Relaxed structures: amorphous SiO2/HfO2 with an oxide layer of 75% Na and 25% B

Each slab has the added oxide between SiO2 below and HfO2 above. Learned potentials melted, quenched and relaxed it. DFT then relaxed only its middle, for up to 12 steps.

A slab (B2Hf24Na6O102Si24), relaxed in r2SCAN:
158
Lattice="10.5 0 0 0 10.5 0 0 0 28" pbc="T T F"
O 0.985 2.749 5.158
O 1.237 5.369 5.284
O 4.037 5.784 5.355
O 2.121 0.061 5.532
O 10.129 0.573 5.532
O 2.299 7.861 5.509
O 9.185 4.072 5.74
O 6.572 4.59 5.843
Si 2.515 6.272 5.832
O 8.583 8.67 5.837
Si 1.067 1.28 5.867
O 7.373 2.01 5.92
Si 0.334 4.105 5.855
O 6.233 7.219 5.903
Si 5.492 5.781 6.169
Si 7.741 3.559 6.371
Si 1.964 9.177 6.407
Si 9.562 9.841 6.445
O 6.373 9.893 6.376
Si 7.108 8.425 6.536
Si 7.122 0.737 6.935
O 0.416 9.106 6.957
O 1.441 1.63 7.436
O 2.531 6.176 7.45
O 8.574 0.166 7.462
O 0.587 4.054 7.455
Na 4.143 1.56 7.604
O 5.068 5.57 7.73
O 2.905 9.26 7.733
O 7.752 3.458 8.027
O 3.155 3.699 8
O 7.347 8.009 8.095
O 6.284 1.317 8.191
Si 1.657 3.068 8.172
Si 3.575 5.255 8.284
Si 6.935 2.596 9.155
Si 2.767 9.868 9.285
O 3.276 0.851 9.4
O 5.589 3.421 9.568
Si 7.182 7.316 9.641
O 1.182 9.635 9.689
O 1.363 3.285 9.764
O 3.896 5.448 9.808
O 6.503 5.862 9.789
Na 7.449 10.353 10.106
O 7.733 2.026 10.346
Si 5.368 4.847 10.307
O 3.646 8.909 10.26
O 8.605 7.205 10.385
O 6.162 8.339 10.412
O 10.427 5.364 10.72
Si 1.012 4.241 11.085
Si 0.542 9.953 11.128
O 9.396 10.103 11.215
Si 4.744 8.35 11.284
Na 3.494 1.787 11.421
Si 9.155 6.067 11.527
O 1.138 0.891 11.595
O 2.352 4.903 11.69
O 4.99 4.557 11.849
O 4.188 6.971 11.851
O 8.066 5.094 12.067
O 0.945 8.833 12.217
O 0.463 3.29 12.269
Si 3.71 5.503 12.354
Na 7.79 2.977 12.456
O 7.179 0.246 12.561
O 5.084 9.227 12.583
Si 8.778 10.48 12.729
Si 0.565 1.789 12.848
O 9.807 6.877 12.816
O 9.508 1.372 13.133
Si 5.72 0.003 13.354
O 4.587 1.132 13.383
Si 0.011 8.216 13.414
O 9.247 9.266 13.669
O 3.554 5.501 13.91
O 1.554 1.521 14.045
O 0.851 7.957 14.725
O 6.157 10.154 14.88
Na 8.793 6.104 14.996
Hf 3.214 1.307 15.144
O 7.613 1.538 15.358
O 4.558 2.866 15.599
B 6.675 0.646 15.701
O 1.899 3.659 15.828
Hf 3.625 4.814 15.756
Na 4.488 8.156 15.75
O 3.29 10.068 15.881
O 5.388 5.745 16.232
O 7.879 7.399 16.588
O 10.284 6.234 16.743
O 2.675 6.482 16.71
Hf 0.987 7.736 16.734
O 9.727 8.907 16.866
O 6.183 0.76 17.004
O 10.048 1.237 16.962
O 2.823 1.669 17.189
Hf 8.2 2.277 17.245
B 8.477 8.408 17.218
Hf 1.013 2.763 17.372
O 9.531 3.733 17.401
O 5.829 8.331 17.516
Hf 4.972 2.65 17.583
O 6.712 3.521 17.695
O 3.787 4.173 17.833
Hf 6.314 6.496 17.812
O 1.283 9.328 18.106
O 8.073 9.188 18.345
Hf 9.952 10.386 18.447
Hf 2.817 0.053 18.512
Hf 9.912 5.413 18.514
Hf 6.044 9.921 18.646
O 1.213 4.226 18.667
Hf 2.797 5.688 18.655
O 8.24 1.244 18.935
O 4.213 9.317 18.947
O 1.053 1.274 19.038
O 4.667 1.306 19.034
O 8.123 6.273 18.958
O 4.598 6.477 19.039
O 1.026 6.758 18.971
O 2.826 0.081 20.673
O 6.335 0.084 20.67
O 9.836 0.084 20.666
O 2.824 5.333 20.674
O 6.333 5.337 20.67
O 9.831 5.337 20.677
O 2.829 2.605 20.873
O 6.331 2.609 20.863
O 9.83 2.611 20.864
O 2.839 7.858 20.869
O 6.338 7.861 20.861
O 9.841 7.859 20.869
Hf 1.077 1.491 21.156
Hf 4.581 1.493 21.158
Hf 8.083 1.493 21.152
Hf 1.088 6.741 21.163
Hf 4.588 6.744 21.156
Hf 8.087 6.744 21.157
Hf 2.829 4.076 22.258
Hf 6.333 4.078 22.252
Hf 9.83 4.077 22.258
Hf 2.839 9.326 22.258
Hf 6.34 9.326 22.253
Hf 9.841 9.329 22.254
O 1.082 0.115 22.627
O 4.584 0.117 22.626
O 8.092 0.117 22.621
O 1.082 5.366 22.635
O 4.58 5.368 22.624
O 8.079 5.369 22.63
O 1.076 2.924 22.685
O 4.584 2.928 22.683
O 8.079 2.927 22.68
O 1.092 8.174 22.69
O 4.594 8.176 22.684
O 8.087 8.177 22.682

A slab (B2Hf24Na6O102Si24), relaxed in r2SCAN:
158
Lattice="10.5 0 0 0 10.5 0 0 0 28" pbc="T T F"
O 3.092 10.142 5.343
O 5.09 1.649 5.361
O 2.459 2.173 5.376
O 7.808 2.2 5.626
O 2.63 7.328 5.65
Si 3.602 1.123 5.846
O 10.441 2.784 5.941
O 6.095 4.151 5.887
O 2.141 4.635 6.034
O 9.418 0.23 6.104
Si 6.279 2.517 6.077
O 0.182 6.115 6.096
Si 3.26 8.761 6.193
Si 1.507 3.139 6.273
Si 9.194 1.832 6.402
Si 1.749 6.162 6.426
O 4.846 8.746 6.417
O 8.343 5.433 6.533
O 9.32 8.074 6.66
O 6.265 6.781 6.833
Si 6.777 5.261 6.878
Si 9.443 6.507 7.032
O 7.219 9.412 6.956
Si 8.832 9.543 7.057
Si 6.088 8.315 7.323
O 3.617 1.126 7.477
O 6.202 2.205 7.676
O 2.619 8.9 7.671
O 1.699 2.822 7.868
O 8.988 1.961 8.027
O 1.749 6.509 8.034
O 6.53 4.688 8.377
Si 3.077 2.262 8.504
O 4.138 3.494 8.604
O 9.324 9.931 8.555
O 9.465 6.393 8.664
Si 2.61 7.685 8.746
Si 5.746 3.326 8.754
O 5.972 8.357 8.956
O 3.969 6.852 9.059
Si 9.467 0.914 9.189
O 2.949 1.601 9.922
O 1.528 8.219 9.916
O 0.382 1.191 9.966
Na 3.011 4.964 10.095
Si 9.975 5.725 10.136
Si 5.159 7.512 10.111
O 5.992 2.708 10.204
O 8.283 0.8 10.303
Na 5.894 0.115 10.422
O 0.882 5.081 10.356
O 8.879 4.593 10.833
O 6.059 6.499 10.839
Si 1.75 1.199 10.949
O 4.366 8.613 11.04
O 9.852 7.152 11.05
Si 0.457 8.364 11.178
O 2.159 10.251 11.519
O 9.988 9.711 11.632
Si 5.591 3.093 11.745
Si 8.896 0.485 11.789
O 4.63 4.438 11.765
Si 8.658 3.55 12.131
Na 7.806 6.402 12.051
O 9.338 2.028 12.187
O 1.884 2.226 12.162
O 4.763 1.853 12.333
O 7.049 3.425 12.384
O 1.457 7.971 12.458
O 7.588 0.093 12.646
Na 1.009 4.223 12.63
Hf 3.387 9.242 12.733
O 2.818 5.782 13.074
Si 4.378 5.247 13.196
O 9.322 4.315 13.37
O 5.358 9.511 13.5
O 5.292 6.478 13.62
Si 1.834 6.941 13.734
Hf 3.235 2.111 13.818
Si 6.584 0.049 13.965
O 2.875 0.14 14.172
O 4.514 3.961 14.191
O 8.13 6.83 14.338
O 0.569 6.258 14.374
O 2.824 8.054 14.429
O 6.221 1.469 14.598
O 1.779 3.163 14.567
Hf 6.481 7.766 14.652
O 7.304 9.586 15.038
Hf 9.362 5.348 15.088
O 7.364 4.372 15.572
Hf 5.693 3.087 15.736
O 3.797 2.148 15.919
Hf 2.331 9.639 16.024
O 0.036 4.109 16.341
O 0.949 8.353 16.43
Hf 1.815 2.921 16.516
O 6.154 7.346 16.507
O 1.31 0.855 16.697
O 5.122 4.677 17.014
O 9.025 6.168 17.096
O 3.844 9.312 17.143
Na 7.401 10.4 17.154
Hf 7.021 5.593 17.27
O 6.509 2.269 17.442
O 2.813 4.338 17.386
B 3.868 5.191 17.492
O 8.811 1.739 17.555
B 7.813 2.622 17.716
O 3.769 6.452 17.914
O 9.262 9.596 17.93
Hf 0.001 8.084 18.138
Na 4.634 0.818 18.209
O 8.1 3.915 18.167
Hf 10.403 0.731 18.272
Hf 10.135 4.565 18.279
Hf 5.043 8.018 18.296
O 0.741 2.774 18.572
O 0.66 6.192 18.744
O 1.136 9.643 18.807
O 6.118 9.594 18.781
O 6.379 6.446 18.866
O 4.952 0.968 20.425
O 10.203 0.973 20.413
O 4.948 4.463 20.427
O 10.198 4.469 20.413
O 4.949 7.959 20.426
O 10.2 7.971 20.415
O 2.232 0.968 20.609
O 7.48 0.966 20.618
O 2.228 4.472 20.611
O 7.474 4.463 20.626
O 2.229 7.971 20.611
O 7.478 7.965 20.621
Hf 1.114 2.719 20.892
Hf 6.363 2.713 20.913
Hf 1.113 6.22 20.894
Hf 6.363 6.214 20.913
Hf 1.114 9.72 20.895
Hf 6.366 9.715 20.909
Hf 3.698 0.966 22.005
Hf 8.955 0.967 22.004
Hf 3.696 4.467 22.007
Hf 8.955 4.464 22.005
Hf 3.696 7.967 22.007
Hf 8.953 7.966 22.005
O 2.551 2.719 22.422
O 4.993 2.714 22.385
O 7.808 2.713 22.438
O 10.25 2.72 22.37
O 2.551 6.221 22.426
O 4.994 6.212 22.386
O 7.809 6.218 22.435
O 10.249 6.218 22.371
O 2.55 9.718 22.429
O 4.993 9.716 22.376
O 7.807 9.718 22.435
O 10.248 9.722 22.369

A slab (B2Hf24Na6O102Si24), relaxed in r2SCAN:
158
Lattice="10.5 0 0 0 10.5 0 0 0 28" pbc="T T F"
O 4.387 8.602 5.129
O 2.157 7.042 5.269
O 7.006 9.18 5.294
O 1.742 9.541 5.347
O 4.971 0.527 5.539
O 9.665 8.575 5.556
Si 2.89 8.423 5.704
Si 5.517 9.542 5.846
O 10.315 5.756 5.949
O 5.868 2.868 5.983
O 2.182 4.626 6.008
O 10.125 0.453 6.077
O 7.888 6.806 6.053
Si 8.16 8.385 6.128
O 8.047 4.34 6.153
Si 1.388 6 6.246
Si 0.329 9.527 6.167
O 3.144 2.26 6.292
Si 4.702 1.822 6.45
O 0.4 2.81 6.467
Si 8.85 5.644 6.617
Si 1.938 3.24 6.771
Si 7.188 3.207 6.875
Si 9.874 1.693 7.048
O 8.286 2.009 7.031
O 3.113 8.473 7.321
O 5.635 9.435 7.459
O 8.072 8.752 7.722
O 0.643 9.047 7.704
O 1.496 6.551 7.778
O 4.987 1.571 8.043
O 8.966 5.626 8.241
Si 1.843 8.073 8.245
O 6.578 3.609 8.345
O 1.97 3.516 8.356
O 10.328 1.296 8.533
Na 5.004 5.603 8.452
Si 6.776 9.222 8.586
Si 5.52 2.626 9.143
O 4.266 3.559 9.441
O 5.997 8.069 9.428
O 7.221 10.345 9.662
Si 2.689 3.232 9.764
Si 8.492 5.812 9.781
O 2.046 8.268 9.796
Si 0.661 1.328 9.927
O 2.317 1.615 9.924
O 6.869 5.79 9.915
O 8.364 2.141 10.232
O 5.876 1.834 10.492
O 8.996 7.141 10.517
O 9.12 4.614 10.617
O 0.195 10.472 10.605
O 0.294 2.668 10.749
O 4.535 6.17 10.658
Si 5.957 6.993 10.657
Si 7.302 1.051 10.762
O 2.45 4.337 10.875
Na 3.977 0.3 11.137
Si 9.3 3.136 11.115
Si 2.449 8.19 11.43
Si 3.331 5.514 11.639
O 3.938 8.639 11.615
O 2.178 6.631 11.828
O 6.817 7.527 11.91
Si 8.492 7.487 12.075
Si 10.477 9.847 12.104
O 9.117 8.981 12.227
O 7.616 0.781 12.314
O 1.31 8.98 12.315
O 9.003 2.949 12.68
O 3.996 4.949 12.93
O 3.817 0.58 13.149
O 10.176 0.596 13.086
Si 8.792 1.442 13.344
O 8.918 6.569 13.271
Na 4.707 9.108 13.843
Na 0.447 5.83 14.024
B 3.905 1.166 14.325
Na 7.512 5.205 14.599
O 8.523 1.595 14.877
Hf 4.27 5.353 14.897
O 2.371 6.343 14.919
O 5.555 6.901 14.867
O 5.133 1.252 15.001
O 2.766 1.638 15.023
O 5.668 3.995 15.001
Na 9.006 8.176 15.269
O 10.192 5.721 16.319
Hf 5.626 2.511 16.42
O 0.581 8.491 16.419
O 7.17 8.989 16.406
O 3.697 3.756 16.531
O 3.866 8.764 16.495
O 7.548 3.667 16.589
O 7.84 6.396 16.613
Hf 2.246 7.345 16.596
O 0.396 2.983 16.679
Hf 2.334 2.141 16.84
Hf 8.923 2.186 16.826
O 4.074 6.284 16.806
Hf 5.801 7.539 16.786
B 9.118 6.122 17.046
O 7.072 1.281 17.384
O 9.442 0.391 17.533
O 4.188 1.306 17.522
O 1.83 0.439 17.784
O 1.944 5.866 18.003
Hf 0.398 4.542 18.087
Hf 0.354 9.541 18.078
Hf 7.549 9.945 18.059
Hf 3.734 9.964 18.109
Hf 7.317 4.822 18.228
Hf 3.88 4.868 18.215
O 9.211 5.837 18.41
O 5.825 6.128 18.353
O 5.596 3.555 18.513
O 5.628 8.969 18.521
O 9.13 3.29 18.621
O 2.178 3.414 18.63
O 2.192 8.556 18.616
O 9.083 8.658 18.66
O 0.381 4.573 20.269
O 3.882 4.574 20.27
O 7.384 4.57 20.27
O 0.39 9.824 20.265
O 3.889 9.819 20.265
O 7.383 9.822 20.268
O 0.383 2.048 20.463
O 3.885 2.046 20.456
O 7.38 2.045 20.46
O 0.379 7.296 20.464
O 3.883 7.294 20.466
O 7.387 7.292 20.457
Hf 2.134 3.163 20.749
Hf 2.132 8.41 20.748
Hf 5.636 8.411 20.75
Hf 9.132 8.413 20.748
Hf 5.632 3.165 20.751
Hf 9.131 3.163 20.751
Hf 0.384 0.575 21.849
Hf 3.885 0.575 21.847
Hf 7.382 0.577 21.852
Hf 0.378 5.825 21.854
Hf 3.88 5.824 21.856
Hf 7.383 5.827 21.853
O 2.13 4.529 22.225
O 5.63 4.533 22.226
O 9.13 4.533 22.224
O 2.137 9.779 22.22
O 5.636 9.782 22.222
O 9.137 9.786 22.217
O 2.137 1.721 22.272
O 5.63 1.726 22.279
O 9.131 1.726 22.278
O 2.127 6.971 22.278
O 5.635 6.974 22.277
O 9.129 6.977 22.284

A slab (B2Hf24Na6O102Si24), relaxed in r2SCAN:
158
Lattice="10.5 0 0 0 10.5 0 0 0 28" pbc="T T F"
O 2.104 0.169 5.237
O 1.002 2.716 5.174
O 2.278 7.878 5.196
O 9.487 4.816 5.291
O 1.642 5.239 5.303
O 3.65 2.209 5.439
O 10.461 9.365 5.498
Si 0.465 4.179 5.716
Si 2.14 1.703 5.789
Si 1.547 9.244 5.778
O 7.857 9.764 5.845
O 6.905 5.936 5.939
O 4.192 6.049 5.881
Si 2.596 6.413 5.901
O 9.032 7.354 5.882
O 5.622 3.816 6.038
O 6.033 1.217 6.211
Si 8.516 5.862 6.152
Si 9.152 8.893 6.31
Si 4.952 2.414 6.387
Si 5.515 5.344 6.554
Si 6.982 0.121 6.913
O 0.287 3.91 7.306
O 2.01 1.713 7.425
O 1.738 9.137 7.381
O 2.138 6.531 7.456
O 8.753 5.523 7.716
O 6.092 9.52 7.743
O 8.085 0.843 7.896
O 4.447 2.524 7.937
O 9.304 9.105 7.945
O 5.449 5.414 8.19
O 3.814 0.083 8.305
Si 2.284 7.912 8.278
Si 9.769 4.477 8.406
Si 3.244 1.565 8.467
O 3.886 8.082 8.527
Si 4.805 9.402 8.714
Si 8.95 10.39 8.925
O 8.779 3.432 9.218
Na 8.016 7.316 9.419
O 1.25 7.933 9.487
O 0.222 5.069 9.599
O 10.214 0.611 9.655
Si 5.447 5.416 9.796
O 2.867 1.909 9.963
O 6.408 4.141 10.246
O 3.933 4.93 10.19
O 8.083 9.722 10.165
O 5.146 9.63 10.259
O 6.014 6.768 10.353
Si 7.981 4.066 10.515
O 8.678 5.517 10.825
Si 1.165 8.072 11.082
Si 10.498 5.432 11.229
Si 0.085 0.504 11.27
O 2.689 7.864 11.522
O 0.695 9.541 11.541
Si 2.816 1.801 11.561
Si 3.205 4.786 11.608
O 1.652 5.138 11.628
O 0.037 7.048 11.581
O 1.215 1.53 11.841
Si 5.005 9.997 11.815
Si 7.919 10.089 11.786
O 8.194 3.285 11.953
O 6.445 0.266 12.089
O 3.764 0.559 12.093
O 9.159 0.631 12.053
O 3.313 3.219 12.183
Na 7.065 6.75 12.249
O 4.005 5.841 12.613
O 10.053 4.618 12.66
O 4.827 8.604 12.666
Si 3.606 7.461 12.804
O 7.982 8.839 12.78
B 8.824 4.071 12.904
O 8.2 4.263 14.118
O 2.823 7.537 14.164
Na 7.222 1.417 14.323
O 7.886 6.64 14.346
Na 2.034 5.34 14.444
Hf 7.689 8.789 14.834
B 8.287 5.468 14.864
Na 2.472 9.589 14.897
O 6.071 9.941 14.979
O 8.913 10.402 15.18
O 8.866 5.347 16.105
O 0.971 1.081 16.402
O 3.829 1.39 16.391
Na 10.388 3.184 16.416
O 1.047 5.161 16.419
O 6.382 1.592 16.541
O 3.749 4.848 16.469
O 6.498 7.963 16.479
O 9.008 8.227 16.473
O 1.031 8.382 16.547
O 6.229 4.836 16.577
O 3.944 8.445 16.563
Hf 10.229 10.034 16.706
Hf 5.057 10.233 16.726
Hf 4.915 3.147 16.935
Hf 4.92 6.582 16.93
Hf 10.295 6.656 16.969
O 8.66 3.073 17.852
Hf 2.236 1.381 17.994
Hf 2.277 4.814 18.033
Hf 7.623 4.824 18.026
O 8.72 10.277 18.038
Hf 7.574 1.466 18.135
Hf 7.635 8.271 18.1
Hf 2.442 8.457 18.094
O 3.457 10.211 18.243
O 3.503 3.089 18.302
O 3.468 6.623 18.302
O 8.781 6.535 18.373
O 6.212 10.037 18.412
O 1.039 3.136 18.494
O 6.195 6.609 18.546
O 0.934 10.086 18.541
O 6.18 3.15 18.572
O 0.969 6.623 18.571
O 2.101 1.369 20.192
O 7.348 1.365 20.18
O 2.104 4.867 20.199
O 7.351 4.872 20.183
O 2.101 8.362 20.192
O 7.349 8.364 20.187
O 4.821 1.358 20.381
O 10.076 1.368 20.382
O 4.826 4.861 20.39
O 10.078 4.864 20.387
O 4.825 8.358 20.387
O 10.076 8.366 20.381
Hf 0.694 3.116 20.681
Hf 5.937 3.11 20.664
Hf 0.695 6.615 20.677
Hf 5.943 6.611 20.675
Hf 0.692 10.115 20.672
Hf 5.939 10.11 20.67
Hf 3.357 1.357 21.777
Hf 8.604 1.365 21.766
Hf 3.36 4.858 21.782
Hf 8.604 4.864 21.769
Hf 3.357 8.357 21.778
Hf 8.607 8.365 21.769
O 7.312 3.117 22.132
O 7.314 6.616 22.148
O 2.065 10.114 22.144
O 7.313 10.121 22.139
O 2.065 3.11 22.156
O 4.508 3.104 22.2
O 9.752 3.113 22.202
O 2.065 6.617 22.154
O 4.508 6.606 22.205
O 9.754 6.617 22.196
O 4.508 10.107 22.202
O 9.754 10.115 22.195

A slab (B2Hf24Na6O102Si24), relaxed in r2SCAN:
158
Lattice="10.5 0 0 0 10.5 0 0 0 28" pbc="T T F"
O 3.56 4.599 5.121
O 1.228 3.155 5.324
O 5.62 2.829 5.448
O 6.222 5.467 5.375
O 1.014 5.761 5.474
O 0.452 0.403 5.719
O 6.392 0.08 5.832
Si 5.069 4.354 5.768
Si 2.032 4.522 5.773
O 8.871 6.285 5.789
O 6.923 8.059 5.897
O 0.21 8.219 5.979
Si 7.275 6.494 6.13
Si 0.953 1.858 6.285
Si 10.4 6.647 6.276
Si 6.131 1.59 6.4
Si 7.186 9.444 6.711
Si 10.399 9.663 6.652
O 8.786 9.761 6.822
O 2.431 1.623 6.895
O 7.603 1.926 6.959
O 10.278 2.245 7.339
O 4.848 4.446 7.375
O 2.263 4.556 7.385
O 5.017 1.381 7.553
O 8.531 4.134 7.715
O 7.056 6.276 7.722
Si 8.781 2.547 7.846
O 0.083 6.417 7.886
Si 3.51 1.493 8.087
O 0.661 9.747 8.097
O 6.623 9.384 8.246
Si 3.548 4.322 8.344
Si 7.683 5.137 8.653
O 3.064 0.186 8.896
O 2.74 8.068 8.865
O 3.448 2.837 8.991
Si 1.982 9.5 9.039
O 8.564 1.951 9.31
O 3.593 5.569 9.39
Si 10.412 5.862 9.361
O 5.265 7.665 9.586
O 0.543 4.399 9.694
O 6.608 4.469 9.702
O 8.81 5.77 9.684
Si 3.759 7.153 9.8
Si 6.118 9.069 9.78
O 0.535 6.941 10.366
O 1.347 9.493 10.542
O 5.475 10.253 10.565
O 7.468 8.585 10.682
Si 8.553 1.924 10.899
Si 0.647 3.697 11.166
O 2.083 2.936 11.346
Si 6.309 4.022 11.255
Si 0.695 8.236 11.307
O 9.934 2.621 11.38
O 3.399 7.291 11.364
O 8.573 0.442 11.513
O 7.22 2.658 11.498
O 4.717 3.795 11.539
Si 8.326 9.364 11.788
O 9.721 8.546 11.857
Na 8.951 6.223 11.979
Si 3.347 3.263 12.331
O 0.425 4.823 12.285
O 6.919 5.14 12.297
B 2.972 7.916 12.545
Na 5.428 0.467 12.646
O 1.528 7.898 12.636
O 3.891 2.076 13.321
O 7.822 9.276 13.34
O 2.747 4.232 13.51
O 3.653 8.476 13.523
O 8.913 4.489 13.923
Si 7.318 4.798 13.905
Na 8.574 2.264 14.095
O 6.378 3.547 14.269
Hf 0.473 4.358 14.268
B 8.23 10.174 14.348
Na 2.061 1.101 14.38
Na 5.255 7.411 14.492
O 7.215 0.521 14.734
O 0.287 2.554 14.8
Na 1.109 8.037 14.784
O 9.497 10.353 14.838
Hf 4.38 3.482 14.915
O 7.087 6.07 14.862
O 4.417 5.379 15.254
O 0.39 5.848 15.656
O 2.864 3.678 16.267
O 5.315 2.294 16.427
O 8.582 2.307 16.473
O 8.621 7.672 16.512
Hf 10.197 0.912 16.568
O 2.232 7.478 16.567
Hf 6.861 0.935 16.681
O 1.622 1.326 16.716
Hf 3.383 5.827 16.92
Hf 7.217 6.274 16.875
O 5.295 6.999 16.881
O 6.054 9.742 17.041
Si 0.163 5.852 17.297
O 9.189 5.154 17.489
O 8.513 0.021 17.566
O 0.293 9.623 17.558
O 6.842 4.476 17.809
Hf 1.971 2.873 17.923
O 1.352 4.924 17.857
Hf 1.992 8.633 18.148
Hf 8.969 8.671 18.1
O 3.553 9.715 18.11
Hf 8.594 3.329 18.17
Hf 5.131 8.498 18.22
Hf 5.216 3.231 18.256
O 3.988 4.683 18.398
O 0.084 7.134 18.42
O 10.429 2.27 18.453
O 6.998 2.004 18.638
O 3.599 2.017 18.711
O 3.495 7.193 18.726
O 7.158 7.481 18.657
O 1.815 3.179 20.31
O 5.317 3.182 20.307
O 8.809 3.185 20.311
O 1.83 8.428 20.303
O 5.324 8.431 20.303
O 8.816 8.433 20.309
O 1.819 0.653 20.499
O 5.323 0.656 20.498
O 8.821 0.655 20.501
O 1.823 5.901 20.502
O 5.323 5.903 20.505
O 8.823 5.907 20.513
Hf 0.07 1.769 20.792
Hf 3.571 1.77 20.787
Hf 7.071 1.774 20.79
Hf 0.075 7.016 20.792
Hf 3.575 7.019 20.789
Hf 7.071 7.022 20.795
Hf 1.821 4.433 21.895
Hf 5.319 4.433 21.895
Hf 8.818 4.434 21.899
Hf 1.825 9.681 21.888
Hf 5.324 9.684 21.887
Hf 8.822 9.685 21.893
O 0.073 0.328 22.318
O 3.572 0.332 22.312
O 7.074 0.334 22.315
O 0.065 3.137 22.265
O 3.57 3.139 22.262
O 7.064 3.141 22.268
O 0.075 5.579 22.325
O 3.569 5.582 22.32
O 7.069 5.584 22.325
O 0.08 8.387 22.259
O 3.578 8.39 22.261
O 7.068 8.392 22.267

A slab (B2Hf24Na6O102Si24), relaxed in r2SCAN:
158
Lattice="10.5 0 0 0 10.5 0 0 0 28" pbc="T T F"
O 8.038 7.598 5.238
O 1.297 8.131 5.323
O 9.515 9.741 5.261
O 1.614 5.299 5.441
O 1.598 0.231 5.488
O 8.597 4.931 5.623
O 2.584 2.646 5.737
O 6.602 9.758 5.717
Si 0.568 9.525 5.821
Si 8.099 9.102 5.868
O 4.185 0.449 6.199
O 0.085 3.268 6.235
Si 1.607 3.85 6.245
Si 8.619 6.443 6.202
Si 1.216 6.733 6.164
Si 2.69 1.112 6.32
O 10.165 6.702 6.603
Si 9.147 3.828 6.699
O 7.977 2.748 6.865
Si 5.559 10.349 6.857
O 0.426 9.484 7.447
O 2.138 6.81 7.499
O 8.351 9.051 7.48
O 6.371 1.012 7.604
O 7.773 6.522 7.575
O 2.039 4.202 7.764
O 2.243 1.185 7.89
O 9.152 0.88 8.065
Si 7.746 1.691 8.06
O 5.19 9.317 8.088
O 9.245 4.48 8.207
Si 9.56 9.828 8.235
Si 2.451 5.575 8.512
O 6.657 4.666 8.834
Si 8.066 5.465 8.755
O 4.051 5.562 8.757
Si 2.485 1.161 9.476
O 7.512 2.08 9.627
Si 5.311 5.087 9.621
O 3.921 0.491 9.731
Si 4.954 9.762 9.669
O 9.616 9.377 9.806
O 1.581 5.591 9.861
O 1.25 0.254 9.973
O 8.599 6.092 10.122
O 1.321 8.121 10.213
O 2.395 2.511 10.346
O 6.317 10.317 10.396
O 4.845 3.853 10.514
O 4.335 8.54 10.54
O 5.801 6.289 10.598
Si 0.555 9.476 10.598
Si 7.083 1.209 10.969
Si 1.342 6.702 10.992
Na 8.024 8.975 11.503
Na 9.764 2.573 11.697
Si 8.939 5.813 11.714
O 8.309 0.737 11.844
O 10.464 6.468 11.816
O 6.115 2.132 11.902
O 2.702 6.775 11.905
Si 2.293 2.634 11.997
Si 5.175 3.428 12.042
Si 3.807 8.001 11.995
Si 6.128 6.287 12.182
O 0.496 9.601 12.206
O 8.756 4.398 12.327
O 7.689 6.773 12.395
O 2.17 1.086 12.522
O 1.136 3.547 12.5
O 3.738 3.072 12.674
O 5.842 4.777 12.751
O 5.103 7.393 12.803
O 3.09 9.194 12.768
Si 1.788 10.121 13.113
Na 1.224 5.333 13.837
Na 8.233 0.397 14.168
Na 7.707 4.358 14.418
Na 3.374 1.513 14.556
O 10.454 7.026 14.617
O 5.572 0.199 14.654
O 5.746 2.673 14.749
O 1.627 10.258 14.666
O 9.667 9.386 14.782
B 9.65 8.055 15.026
B 6.026 1.389 15.107
O 8.866 7.637 16.111
O 6.873 1.262 16.246
O 9.503 1.474 16.217
O 9.313 4.694 16.334
O 1.335 4.812 16.34
O 4.093 4.95 16.345
O 3.995 8.308 16.343
Hf 0.346 10.314 16.313
O 1.539 1.622 16.409
O 6.602 4.974 16.413
O 6.48 8.316 16.49
O 4.316 1.419 16.597
Hf 0.022 6.453 16.709
O 1.028 8.34 16.657
Hf 5.255 9.965 16.706
Hf 0.087 3.113 16.845
Hf 5.277 3.31 16.759
Hf 5.24 6.646 16.847
O 9.132 9.96 17.715
Hf 8.091 1.237 17.873
Hf 7.977 4.822 17.935
Hf 2.689 4.901 17.926
Hf 7.964 8.283 17.883
Hf 2.605 8.377 17.915
Hf 2.804 1.389 17.986
O 9.114 3.023 18.239
O 3.837 3.224 18.218
O 9.126 6.533 18.244
O 3.831 10.053 18.168
O 6.588 3.1 18.308
O 3.835 6.638 18.256
O 6.609 10.146 18.337
O 1.343 10.256 18.276
O 1.323 3.176 18.434
O 1.332 6.524 18.372
O 6.563 6.584 18.405
O 2.479 1.361 20.045
O 7.73 1.361 20.05
O 2.477 4.861 20.047
O 2.479 8.361 20.044
O 7.731 8.36 20.05
O 7.729 4.861 20.051
O 5.201 1.361 20.242
O 10.451 1.361 20.238
O 5.199 4.859 20.241
O 10.449 4.862 20.242
O 5.203 8.36 20.241
O 10.45 8.361 20.241
Hf 1.065 3.112 20.529
Hf 6.317 3.111 20.534
Hf 1.065 6.612 20.528
Hf 6.316 6.609 20.532
Hf 1.067 10.111 20.526
Hf 6.317 10.11 20.531
Hf 3.729 1.359 21.631
Hf 8.982 1.359 21.633
Hf 3.728 4.858 21.632
Hf 8.979 4.86 21.636
Hf 3.73 8.359 21.629
Hf 8.98 8.361 21.634
O 2.434 3.112 22.004
O 7.686 3.113 22.009
O 2.433 6.615 22.003
O 7.684 6.612 22.008
O 2.435 10.114 22.001
O 7.685 10.113 22.007
O 4.876 3.11 22.059
O 10.127 3.109 22.055
O 4.874 6.608 22.054
O 10.127 6.611 22.056
O 4.876 10.109 22.054
O 10.128 10.111 22.054
